Relaxed structures from a DFT study of an N vacancy near the interface of SiO2 on the polar faces of Al0.25Ga0.75N

They can include metastable forms and reference structures, such as a clean host or a free molecule. Learned potentials proposed many of the starting structures, and made any amorphous part.

A reaction's end (Al20Ga59H7N74O73Si33, charge +2), relaxed in HSE06:
266
Lattice="11.4786 0 0 -0.4415 11.4701 0 0.8757 -0.6175 24.9292" pbc="T T T"
N 2.28 8.819 0.449
N 8.468 7.166 0.497
N 4.593 11.044 0.584
N 9.376 4.144 0.676
N 6.216 4.88 0.738
N 3.273 5.701 0.703
N 0.137 6.428 0.69
N 5.399 7.916 0.677
N 1.008 3.378 0.839
N 10.728 9.54 0.837
N 7.749 10.303 0.849
N 1.853 0.397 0.875
N 10.345 1.124 0.93
N 7.194 1.888 0.868
N 4.104 2.679 0.959
Ga 8.003 5.391 1.229
Ga 1.896 7.011 1.238
Ga 10.268 7.691 1.21
Ga 4.069 9.279 1.192
Ga 6.761 0.068 1.328
Ga 3.717 0.83 1.29
Ga 11.128 4.682 1.31
Ga 7.189 8.493 1.288
Al 1.024 10.045 1.254
Al 0.565 1.642 1.441
Ga 8.982 2.38 1.381
Ga 2.759 3.963 1.401
Al 4.992 6.157 1.353
Al 9.461 10.839 1.403
Ga 5.881 3.159 1.48
N 8.001 5.429 3.224
N 1.941 6.989 3.239
N 10.243 7.697 3.198
N 7.124 8.462 3.242
N 4.074 9.207 3.215
N 1.069 9.961 3.186
N 6.738 0.071 3.296
N 3.694 0.836 3.286
N 0.597 1.628 3.312
N 8.939 2.392 3.333
N 2.775 3.982 3.344
N 11.139 4.672 3.266
N 4.972 6.199 3.263
N 9.414 10.774 3.287
N 5.874 3.191 3.4
Ga 1.912 0.304 3.834
Ga 0.135 6.459 3.837
Al 5.39 7.964 3.831
Al 2.347 8.731 3.844
Ga 10.748 9.477 3.816
Ga 10.288 1.107 3.877
Ga 7.177 1.863 3.926
Ga 4.087 2.645 3.905
Ga 1 3.424 3.912
Ga 9.36 4.196 3.886
Al 6.287 4.96 3.889
Al 3.229 5.73 3.881
Ga 8.479 7.198 3.853
Ga 7.629 10.25 3.861
Ga 4.539 10.997 3.879
N 1.893 0.31 5.807
N 10.276 1.093 5.824
N 9.405 4.2 5.843
N 6.285 4.954 5.796
N 3.196 5.729 5.8
N 0.149 6.425 5.828
N 8.476 7.218 5.815
N 5.373 7.995 5.756
N 2.36 8.704 5.788
N 10.732 9.483 5.779
N 7.584 10.279 5.833
N 7.153 1.83 5.876
N 4.075 2.636 5.864
N 0.964 3.425 5.855
N 4.556 10.984 5.896
Al 6.751 0.074 6.392
Ga 3.646 0.841 6.389
Ga 0.567 1.609 6.406
Ga 8.95 2.389 6.396
Ga 5.855 3.174 6.443
Ga 2.741 3.937 6.432
Al 11.145 4.671 6.412
Al 1.885 6.947 6.388
Ga 10.256 7.706 6.395
Ga 7.135 8.476 6.437
Al 4.092 9.207 6.38
Ga 1.011 9.99 6.393
Ga 9.39 10.761 6.37
Ga 8.04 5.439 6.477
Ga 4.971 6.216 6.467
N 6.744 0.098 8.323
N 8.944 2.375 8.324
N 11.145 4.63 8.306
N 1.887 6.923 8.312
N 10.209 7.721 8.348
N 4.12 9.194 8.341
N 9.378 10.748 8.318
N 3.626 0.868 8.42
N 0.599 1.557 8.361
N 5.82 3.214 8.416
N 2.777 3.883 8.39
N 7.988 5.412 8.444
N 7.077 8.449 8.42
N 1.01 10.033 8.386
N 5.013 6.216 8.484
Ga 4.535 11.016 8.691
Al 1.874 0.325 8.921
Ga 10.26 1.082 8.892
Ga 7.182 1.926 8.938
Al 4.094 2.673 8.939
Ga 0.056 6.427 8.882
Ga 2.326 8.707 8.882
Ga 7.619 10.235 8.909
Ga 0.991 3.362 9
Ga 9.378 4.148 8.982
Ga 3.234 5.651 9.014
Ga 10.68 9.485 8.956
Al 6.282 4.93 9.116
Ga 8.455 7.2 9.059
Al 5.377 7.969 9.106
N 10.26 1.086 10.8
N 4.089 2.611 10.812
N 11.533 6.441 10.804
N 7.58 10.267 10.848
N 1.95 0.297 10.863
N 7.234 1.892 10.888
N 9.388 4.08 10.905
N 2.253 8.616 10.863
N 0.961 3.26 10.958
N 3.15 5.668 11.019
N 8.45 7.219 11.011
N 10.675 9.527 10.955
Ga 3.836 0.753 11.105
N 6.28 4.892 11.106
N 5.283 8.033 11.095
Al 1.765 6.847 11.16
Ga 6.7 0.11 11.268
Ga 0.993 9.994 11.283
Ga 9.348 10.826 11.442
Al 0.52 1.487 11.477
Al 9.005 2.341 11.491
Ga 11.151 4.627 11.508
Ga 5.823 3.042 11.595
Ga 7.146 8.507 11.632
Ga 2.713 3.796 11.657
Ga 8.139 5.382 11.677
Ga 10.247 7.69 11.691
Ga 4.929 6.124 11.811
Al 3.8 8.88 11.848
O 6.841 -0.026 13.14
O 11.67 0.848 13.065
O 5.513 2.105 13.208
O 9.297 2.117 13.184
H 2.839 3.735 13.176
O 11.423 5.193 13.207
H 10.466 7.881 13.201
O 2.951 9.325 13.279
H 6.413 0.841 13.431
O 8.76 5.34 13.37
O 7.339 9.005 13.385
O 4.912 6.31 13.625
O 8.989 11.066 13.666
Si 10.301 1.083 13.896
Si 7.459 10.45 14.017
Si 10.149 5.285 14.192
Si 5.363 2.492 14.789
Si 3.151 9.31 14.922
O 6.457 3.671 14.964
O 4.291 10.437 15.047
O 3.836 2.828 15.136
Si 4.294 6.398 15.127
O 10.261 4.007 15.167
O 3.076 5.315 15.237
O 10.201 6.574 15.201
O 3.638 7.854 15.31
O 10.718 1.48 15.394
O 6.896 10.615 15.499
O 1.264 3.271 15.645
O 5.824 1.23 15.683
Si 2.77 3.837 15.834
O 1.86 9.608 15.842
Si 5.846 -0.351 15.985
Si 11.177 2.962 15.958
O 7.949 5.585 16.045
Si 7.305 4.101 16.272
O 5.316 6.325 16.398
Si 9.107 6.703 16.376
O 8.72 8.287 16.553
O 10.928 9.746 16.721
O 8.333 2.96 16.765
Si 0.98 9.464 17.214
O 3.091 3.878 17.39
Si 9.495 9.429 17.426
O 10.798 3.027 17.535
O 6.212 4.174 17.467
O 5.049 10.695 17.47
O 8.562 10.732 17.705
Si 5.776 5.686 17.842
O 9.652 6.269 17.833
O 1.091 8.01 17.961
Si 9.267 2.943 18.106
O 1.475 10.607 18.265
O 7.089 6.287 18.621
Si 3.209 4.67 18.779
O 4.509 5.643 18.824
O 9.084 1.584 18.933
O 9.91 8.937 18.911
Si 5.466 -0.352 19.039
O 1.92 5.624 18.951
Si 8.616 5.79 18.992
Si 8.543 0.076 19.06
O 8.809 4.177 19.059
O 4.521 0.955 19.192
O 6.972 0.102 19.323
Si 1.46 7.132 19.3
Si 1.727 -0.323 19.795
O 3.394 3.478 19.833
O 4.546 9.796 19.856
O 2.112 1.23 19.999
O 2.701 7.883 20.002
Si 3.587 1.911 20.131
O 11.243 10.886 20.229
O 11.701 6.922 20.347
Si 10.016 9.851 20.252
O 9.056 6.469 20.375
O 8.715 10.785 20.35
Si 3.337 9.166 20.743
O 2.215 10.325 20.826
Si 10.312 7.141 21.134
O 10.143 8.73 21.384
O 4.312 1.947 21.567
O 5.78 -0.218 22.094
O 3.659 8.702 22.272
Si 5.224 1.179 22.627
O 10.184 6.484 22.647
O 5.36 4.218 23.202
O 1.579 7.29 23.232
O 6.153 8.63 23.157
O 11.486 4.237 23.286
O 2.751 4.689 23.332
O 6.409 1.95 23.423
O 10.166 1.902 23.386
O 8.778 4.115 23.379
O 7.403 6.25 23.392
O 1.53 0.861 23.514
O 4.665 6.616 23.538
Ga 5.999 10.365 23.506
O 8.181 -0.571 23.59
O 8.718 8.319 23.568
Si 2.7 8.369 23.552
Ga 7.013 3.729 23.71
Ga 1.183 5.553 23.654
Si 8.959 6.737 23.683
O 1.977 9.838 23.703
O 10.315 10.338 23.666
O 4.113 0.625 23.755
Si 10.196 3.449 23.784
Si 4.198 5.076 23.823
Si 6.146 7.225 23.823
Ga 11.259 0.586 23.868
Si 2.696 -0.076 24.041
Si 8.837 9.842 24.008
H 1.91 2.737 24.744
H 11.551 9.021 24.746
H 8.026 1.243 24.773
H 5.09 2.101 24.876
